Relaxed structures from a DFT study of an O vacancy near the interface of amorphous HfO2 on amorphous InGa3Zn2O8

They can include metastable forms and reference structures, such as a clean host or a free molecule. Learned potentials proposed many of the starting structures, and made any amorphous part.

A periodic cell (Ga60Hf80In20O319Zn40), relaxed in HSE06:
519
Lattice="11 11 0 -11 11 0 0 0 25.96" pbc="T T T"
O -4.749 8.417 0.01
O 6.278 8.379 0.009
Ga 0.854 4.844 0.151
Ga 0.86 15.858 0.177
O 0.631 1.345 0.397
O 0.64 12.349 0.392
Ga -9.203 9.37 0.561
Ga 1.793 9.36 0.56
O 4.512 5.747 0.722
O -6.711 10.993 0.66
O 4.289 10.986 0.663
O 4.493 16.757 0.737
O 0.524 19.061 0.814
O -0.728 5.844 0.922
O 0.457 8.111 0.853
O -7.567 8.468 0.917
O 3.431 8.458 0.896
O -0.743 16.849 0.945
Zn -6.239 12.893 0.988
Zn 4.756 12.893 0.993
In -1.252 2.445 1.103
In -1.247 13.429 1.104
O -3.279 9.954 1.294
O 7.689 9.982 1.296
O 1.82 5.511 1.635
O -3.827 5.854 1.698
Zn -3.707 11.839 1.689
Zn 7.281 11.867 1.7
O 1.815 16.508 1.668
O -3.818 16.854 1.703
Zn -3.934 7.97 1.772
Zn 7.069 7.966 1.787
In -1.213 9.79 1.824
In 9.759 9.825 1.839
O -9.988 10.366 1.948
O 1.048 10.376 1.95
Ga -6.509 9.775 2.088
Ga 4.492 9.777 2.096
Ga -9.605 12.291 2.146
Ga 1.405 12.29 2.145
O -4.786 13.616 2.136
O 6.212 13.626 2.137
Zn -5.298 15.575 2.079
Zn 5.69 15.587 2.067
Ga 0.506 6.766 2.247
O -7.857 13.03 2.183
O 3.153 13.025 2.195
Ga 0.499 17.774 2.259
O -1.982 18.805 2.337
O 0.58 3.026 2.401
In 3.462 6.763 2.433
O -2.002 7.766 2.355
O 0.59 14.02 2.406
O -2.103 3.737 2.543
Ga -2.116 5.626 2.534
O -1.65 11.845 2.471
O 9.331 11.869 2.479
O -2.103 14.716 2.544
Ga -2.106 16.599 2.526
In 3.452 17.768 2.458
Zn 2.605 3.848 2.689
Zn 2.614 14.845 2.703
O -5.791 8.078 2.862
O 5.208 8.078 2.855
O -5.229 11.045 2.975
O 5.765 11.057 2.994
O 1.722 7.841 3.125
O 1.704 18.851 3.146
O 4.216 4.917 3.359
O 4.222 15.91 3.369
O -0.41 5.795 3.534
O -7.675 10.173 3.46
O 3.337 10.16 3.479
O -0.412 16.786 3.542
Zn -3.453 13.864 3.612
Zn 7.537 13.9 3.61
Ga 1.506 9.644 3.727
Ga -9.505 9.657 3.729
Zn -6.96 12.009 3.7
Zn 4.041 12.006 3.718
Ga 0.148 4.071 3.892
Ga 0.164 15.066 3.897
O -0.706 9.625 3.968
O -0.721 20.647 3.984
O 1.169 11.745 4.087
O -9.839 11.753 4.082
O -2.813 6.035 4.309
O -2.818 17.055 4.281
In -1.96 7.949 4.496
Ga -4.259 10.643 4.46
Ga 6.737 10.649 4.478
In -0.915 11.782 4.5
In 10.077 11.795 4.512
In -1.967 18.962 4.488
O 1.887 4.286 4.555
O 1.896 15.277 4.571
Ga -5.562 7.871 4.71
Ga 5.425 7.872 4.71
O -3.912 8.879 4.68
O 7.078 8.88 4.67
O 3.472 6.904 4.883
O -2.978 11.952 4.937
O 3.469 17.896 4.875
O -0.762 2.965 5.042
O 8.026 11.939 4.968
O -0.753 13.958 5.038
O -4.401 14.575 5.078
O 6.599 14.559 5.101
Ga 3.451 5.059 5.151
Ga 3.464 16.051 5.165
O 3.685 12.937 5.303
O -7.321 12.955 5.277
Ga -3.78 16.197 5.543
Ga -3.787 5.184 5.566
O 1.603 9.289 5.581
O 1.603 20.299 5.582
O -5.105 6.433 5.716
O 5.902 6.441 5.717
O -5.137 11.229 5.965
O 5.874 11.218 5.998
In -9.101 12.248 6.023
In 1.902 12.216 6.03
Ga 2.758 8.024 6.134
Ga 2.752 19.022 6.115
Zn -5.934 13.906 6.155
Zn 5.068 13.889 6.191
O -6.435 8.689 6.328
O 4.569 8.684 6.343
O -1.28 18.898 6.442
O -1.276 7.889 6.451
O -0.201 0.33 6.563
O -0.203 11.31 6.554
Zn 0.008 9.307 6.689
Zn 0.002 20.323 6.681
Ga -0.56 3.39 6.814
O 4.07 4.53 6.821
Ga -3.558 12.089 6.757
Ga 7.456 12.073 6.788
Ga -0.547 14.392 6.806
O 4.078 15.525 6.838
Ga -6.269 10.373 7.101
Ga 4.743 10.361 7.13
O 1.054 2.644 7.318
O -0.469 5.138 7.294
O -3.064 5.176 7.288
O 1.045 13.608 7.324
O -0.451 16.134 7.302
O -3.047 16.189 7.258
Zn -5.341 7.23 7.413
Zn 5.664 7.234 7.417
O -7.98 11.004 7.384
O 3.024 10.974 7.398
O -1.903 2.314 7.599
Ga -1.887 6.605 7.619
O -4.679 13.32 7.556
O -1.909 13.322 7.571
O 6.331 13.302 7.587
Ga -1.869 17.61 7.613
O 2.039 7.431 7.714
O 2.05 18.418 7.696
O 8.314 10.745 7.828
O -2.694 10.761 7.787
O -3.596 7.647 8.223
Ga -1.086 11.646 8.195
Ga 9.926 11.628 8.225
Zn 0.914 5.897 8.277
O 7.4 7.64 8.251
Zn 0.929 16.891 8.295
O -5.219 10.399 8.589
O 5.78 10.372 8.628
In -3.312 3.59 8.698
O 0.403 9.806 8.665
In -3.312 14.608 8.662
O 0.394 20.835 8.661
Ga 4.218 4.67 8.755
Ga -3.559 9.413 8.845
Ga 4.206 15.659 8.782
O 4.537 6.647 8.883
O -6.443 6.659 8.891
Ga 7.456 9.399 8.902
Ga 2.202 10.315 8.916
Ga -8.805 10.353 8.905
Zn 1.77 2.672 9.031
Zn 1.8 13.64 9.015
O -7.229 13.885 9.146
O 3.788 13.852 9.142
O -0.814 6.893 9.213
Zn -5.517 12.526 9.164
Zn 5.488 12.507 9.196
O -0.8 17.91 9.199
Ga 2.863 18.392 9.423
Ga 2.842 7.38 9.454
O -4.983 15.637 9.548
O 2.35 5.469 9.601
O -7.538 9.188 9.563
O 3.46 9.159 9.604
O 6.011 15.629 9.571
O 2.392 16.452 9.591
Ga -0.289 8.69 10.01
O -9.035 11.8 9.971
O 1.968 11.757 9.984
O -1.088 12.002 10.032
Ga -0.266 19.722 10.031
O -2.061 9.33 10.123
O 9.904 11.989 10.059
O 7.183 13.035 10.12
O -3.82 13.058 10.075
In -4.678 6.635 10.194
In 6.32 6.641 10.187
O 8.95 9.297 10.18
O -2.137 15.161 10.424
O -2.151 4.158 10.468
O -4.583 8.832 10.469
O 6.44 8.825 10.522
O 1.322 7.841 10.602
O 1.359 18.845 10.553
Ga -1.457 5.866 10.682
Ga -6.139 9.885 10.669
Ga 4.87 9.865 10.7
Ga -1.445 16.875 10.651
O 1.089 3.158 10.762
O -6.155 11.704 10.762
O 4.84 11.685 10.792
O 1.165 14.127 10.76
Ga -2.696 11.938 10.994
Ga 8.311 11.905 11.04
Zn 0.491 11.451 11.139
Zn 0.508 0.509 11.168
O -2.857 6.868 11.17
In -7.653 13.01 11.187
In 3.333 12.99 11.197
O -2.864 17.825 11.181
Ga 1.818 4.811 11.407
Ga 1.878 15.792 11.426
Zn -3.755 14.483 11.557
Zn 7.228 14.457 11.59
O -0.014 16.302 11.628
O 3.511 4.03 11.683
O -0.042 5.338 11.704
Ga -3.062 8.815 11.671
O 3.584 15.014 11.663
Ga 7.972 8.747 11.751
O 0.162 20.66 11.818
O -5.885 6.673 11.887
O 5.089 6.677 11.864
O 0.082 9.616 11.854
In -0.7 14.138 11.974
In -0.732 3.144 12.051
O -3.33 10.697 12.187
O 7.729 10.649 12.251
O -6.493 9.379 12.382
O 4.522 9.369 12.416
Ga 1.205 19.069 12.437
Ga 4.715 5.063 12.51
Ga 1.126 8.053 12.493
O -2.621 13.102 12.479
O 8.357 13.085 12.521
Ga 4.735 16.062 12.54
O 2.089 6.347 12.822
O 0.036 12.318 12.833
O 2.173 17.351 12.768
O 0.009 1.317 12.872
O -8.156 11.984 12.916
O 2.852 12.004 12.958
O -4.829 15.061 12.961
O 6.23 15.123 13.014
Zn -5.317 8.073 13.199
Zn 5.707 8.052 13.21
O -0.37 18.464 13.238
O 1.29 3.764 13.344
O 1.338 14.812 13.298
O -0.417 7.43 13.418
O 7.618 8.153 13.438
O -3.412 8.267 13.363
Zn -0.595 10.438 13.472
Zn -0.624 21.333 13.468
Zn -7.552 10.244 13.623
Zn 3.45 10.247 13.636
O -1.291 4.202 13.824
O -1.232 15.17 13.778
Hf 0.176 16.622 13.765
Hf 0.237 5.543 13.877
O 2.128 19.634 14.048
Hf 1.613 1.995 14.09
O 2.097 8.64 14.057
Hf -3.586 11.808 14.057
Hf 7.437 11.8 14.111
Hf 1.599 13.054 14.073
O 4.266 5.26 14.346
O 4.256 16.227 14.38
Zn -2.077 7.513 14.528
Zn -2.238 18.022 14.627
Hf 3.161 6.942 14.702
O -2.083 10.707 14.711
O 8.925 10.677 14.749
O -5.261 12.99 14.71
O 5.753 13.034 14.74
Hf 3.151 17.922 14.671
O -6.103 7.929 14.976
O 4.9 7.947 14.979
Hf -5.36 14.976 15.038
O -10.511 10.706 15.062
O 0.481 10.754 15.097
Hf 5.701 15.016 15.071
O -4.875 10.597 15.265
O 6.111 10.621 15.282
O 8.517 13.134 15.35
O -2.508 13.163 15.292
O 1.503 16.816 15.301
O 1.645 5.701 15.367
O -7.74 10.605 15.524
O 3.283 10.602 15.536
O -7.888 13.503 15.484
O 3.067 13.505 15.502
O -3.748 16.02 15.524
O -3.706 5.055 15.632
O -0.937 5.956 15.626
Hf -1.92 15.126 15.717
O 0.515 2.104 15.788
Hf -1.889 4.104 15.815
O 0.458 13.183 15.761
Hf -9.432 9.442 16.141
Hf 9.975 11.826 16.104
Hf -1.056 11.869 16.084
Hf -6.376 11.952 16.123
Hf 4.604 11.988 16.113
O -3.036 7.914 16.155
Hf 1.569 9.458 16.157
O -3.151 18.766 16.257
Hf -4.84 8.847 16.422
Hf 6.134 8.856 16.443
O 2.69 7.683 16.604
O 2.687 18.628 16.611
O -0.018 8.12 16.74
O -0.047 19.039 16.691
O -0.079 15.272 16.906
O -0.049 4.082 17.031
O -5.6 14.951 17.029
Hf 0.661 6.201 17.082
Hf 1.831 13.989 17.142
O 5.389 14.948 17.065
Hf 1.864 2.986 17.152
Hf 0.817 17.261 17.159
O -0.978 10.419 17.509
O 10.112 10.351 17.496
O -5.514 7.176 17.574
O 5.424 7.191 17.569
O -5.024 12.206 17.612
O 5.918 12.201 17.628
O -2.545 15.364 17.648
O -2.56 4.248 17.737
Hf -1.888 19.47 17.73
Hf -4.159 5.591 17.831
Hf -1.881 8.497 17.763
O -1.47 12.903 17.84
Hf -4.166 16.671 17.776
O -1.446 1.798 17.891
O -6.095 9.719 17.872
O -3.555 9.655 17.933
O 4.929 9.705 17.948
O 7.483 9.708 17.883
O -8.864 10.056 17.898
O 2.127 10.108 17.899
O -7.479 12.85 17.869
O 3.463 12.867 17.887
O 2.162 4.833 18.008
O 2.188 15.815 18.018
Hf -7.301 8.07 18.436
Hf 3.654 8.079 18.445
O 1.097 1.788 18.574
O 1.01 12.814 18.555
O -2.769 6.822 18.686
O -2.784 17.861 18.731
Hf -5.705 13.846 18.791
Hf 5.249 13.822 18.822
Hf -0.952 14.713 18.835
Hf -0.927 3.616 18.9
O -0.253 5.735 18.909
O -0.234 16.772 18.904
O 1.636 7.512 18.997
O 1.665 18.478 18.969
Hf -4.587 10.941 19.218
Hf 6.383 10.919 19.213
Hf -0.939 11.49 19.228
Hf 10.055 11.373 19.258
Hf -8.318 11.489 19.298
Hf 2.642 11.502 19.326
O -4.94 15.792 19.386
O 6.097 15.718 19.463
O -0.858 19.437 19.531
O -0.883 8.399 19.559
O 3.809 6.454 19.68
O 3.832 17.432 19.683
O -4.075 13.109 19.796
O 6.888 13.071 19.807
Hf 1.767 5.62 19.924
O -6.36 11.923 19.975
O 4.593 11.938 19.994
Hf 1.784 16.607 19.965
O -7.728 9.392 20.084
O 3.231 9.432 20.097
O -2.628 10.82 20.108
O 8.337 10.786 20.115
O -10.216 10.778 20.171
O 0.735 10.793 20.153
O -2.154 15.539 20.211
O 0.737 3.883 20.326
O -2.122 4.489 20.29
O 0.716 14.911 20.316
O -1.101 2.04 20.443
Hf -1.548 6.48 20.447
O -1.173 13.136 20.444
O -6.797 14.432 20.419
O 4.156 14.448 20.442
Hf -1.546 17.508 20.438
Hf 0.933 8.773 20.516
Hf 0.968 19.768 20.5
O -4.854 9.741 20.914
O 6.12 9.747 20.939
O -8.606 12.572 21.124
O 2.32 12.614 21.137
Hf 4.74 5.318 21.157
Hf 4.732 16.321 21.202
O 0.398 6.775 21.272
O -2.939 7.679 21.33
Hf -3.355 14.257 21.278
Hf 7.555 14.276 21.27
O 0.42 17.795 21.263
O -2.937 18.693 21.332
Hf 0.588 2.252 21.503
Hf 0.52 13.314 21.538
O 2.653 5.579 21.745
Hf -2.893 9.627 21.791
Hf 8.08 9.63 21.811
O 2.653 16.599 21.775
Hf 4.349 9.044 21.866
Hf -6.62 9.051 21.867
O -0.721 9.46 21.935
O -0.744 20.481 21.918
O -4.379 4.92 22.002
O -5.72 7.184 22.014
O 5.285 7.178 22.003
Hf -6.765 13.001 21.985
Hf 4.176 13.006 22.004
O -4.359 15.903 21.951
O 2.271 8.428 22.136
O 2.273 19.452 22.141
O -1.872 16.694 22.442
O -1.885 5.722 22.512
O -6.739 10.964 22.527
O 4.202 10.962 22.525
O -4.751 13.146 22.496
O 6.189 13.157 22.509
O -2.332 2.788 22.896
O -2.286 13.817 22.942
O -6.75 14.96 22.884
O 4.222 14.972 22.908
Hf -3.777 17.668 22.929
Hf -3.777 6.697 22.96
O 0.479 3.428 23.11
Hf 1.627 6.757 23.066
O 0.466 14.487 23.134
Hf 1.625 17.788 23.087
O 0.432 0.914 23.227
O 0.411 11.946 23.238
O -3.861 8.743 23.448
O 7.175 8.701 23.487
O -2.327 10.743 23.474
O 8.656 10.745 23.493
Hf -0.333 10.148 23.74
Hf -0.359 21.149 23.728
Hf -1.322 4.314 23.81
Hf -1.356 15.397 23.878
O 0.349 8.204 23.977
O -6.75 8.924 24.014
O 4.264 8.925 24.012
O -7.83 12.705 24.011
O 3.154 12.71 24.025
O 0.314 19.213 23.966
O 3.096 6.354 24.402
Hf -3.897 13.211 24.406
Hf 7.083 13.226 24.401
O 3.086 17.369 24.416
O 0.288 5.779 24.482
O -5.228 5.978 24.474
O 5.783 5.965 24.452
O 0.302 16.803 24.512
Hf -7.066 10.863 24.56
Hf 3.915 10.861 24.561
Hf 1.275 2.153 24.665
O -4.912 11.318 24.702
O 6.072 11.32 24.69
Hf 1.258 13.188 24.669
O -2.519 17.575 24.704
Hf 4.135 4.478 24.761
O -2.59 6.74 24.761
Hf 4.131 15.497 24.785
O -2.98 3.984 24.976
O -9.07 10.317 24.974
O 1.918 10.299 24.965
O -2.996 14.954 25.028
Hf -3.5 9.938 25.125
Hf 7.478 9.944 25.139
Hf 4.622 7.453 25.35
O 2.318 3.817 25.443
Hf -0.815 7.354 25.378
Hf -6.387 7.467 25.366
O -5.59 14.008 25.397
O 5.41 14.021 25.409
Hf -0.821 18.367 25.399
O -0.338 3.485 25.511
O -1.393 9.427 25.484
O -0.338 14.506 25.535
O 2.32 14.83 25.467
O -1.414 20.412 25.506
Zn -3.771 5.519 25.79
Zn -3.802 16.507 25.798
O -2.779 12.324 25.891
O 8.204 12.354 25.891
